Relaxed structures: Fm-3m PbF2(111) on R-3m Bi2Te2Se(0001)

1 cell of PbF2(111) on 1 of Bi2Te2Se(0001), with [1-10] along [1-210]; the film is strained by +3.3% and +3.3% in the plane and −3.4% along its normal. The learned potential PET-MAD placed the film on the substrate, for up to three pairs of terminations. DFT then relaxed up to 6 Å on each side of the interface, with the rest of the substrate held and the rest of the film rigid, and the same atoms of each slab alone.

The interface (6 Bi, 12 F, 6 Pb, 3 Se and 6 Te atoms), relaxed in r2SCAN+rVV10:
33
Lattice="4.3063 0 0 -2.1532 3.7294 0 0 0 61.44" pbc="T T F"
Te 0.008 0.005 6.803
Bi 2.159 1.248 8.559
Se 0.005 2.49 10.409
Bi 0 0 12.246
Te 2.153 1.243 14.005
Te 0 2.486 17.109
Bi 0 0 18.868
Se 2.153 1.243 20.714
Bi 0 2.486 22.561
Te 0 0 24.32
Te 2.153 1.243 27.424
Bi 0 2.486 29.183
Se 4.298 0.002 31.031
Bi 2.146 1.24 32.883
Te -0.012 2.487 34.633
F 2.121 1.239 37.265
Pb 2.105 3.726 37.725
F -0.032 2.483 38.554
F 2.11 3.727 40.099
Pb -0.044 2.485 40.96
F 2.109 1.241 41.743
F -0.044 2.485 43.475
Pb 2.109 1.243 44.253
F 2.109 3.727 45.031
F 2.109 1.241 46.762
Pb 2.109 3.729 47.54
F -0.045 2.484 48.318
F 2.109 3.728 50.05
Pb -0.051 2.491 50.851
F 2.109 1.246 51.732
F -0.032 2.492 53.256
Pb 2.097 1.246 54.113
F 4.271 0.009 54.594

The strained slab of Fm-3m PbF2(111) alone (12 F and 6 Pb atoms), relaxed in r2SCAN+rVV10:
18
Lattice="4.3063 0 0 -2.1532 3.7294 0 0 0 30.72" pbc="T T F"
F 2.116 1.243 6.716
Pb 2.096 3.726 7.177
F -0.034 2.486 8.013
F 2.108 3.729 9.542
Pb -0.045 2.486 10.414
F 2.108 1.242 11.204
F -0.044 2.486 12.936
Pb 2.109 1.244 13.714
F 2.108 3.728 14.492
F 2.109 1.243 16.223
Pb 4.262 0.001 17.001
F -0.045 2.485 17.779
F 2.109 3.729 19.511
Pb -0.051 2.492 20.312
F 2.109 1.247 21.193
F -0.032 2.493 22.717
Pb 2.096 1.247 23.574
F 4.271 0.01 24.055
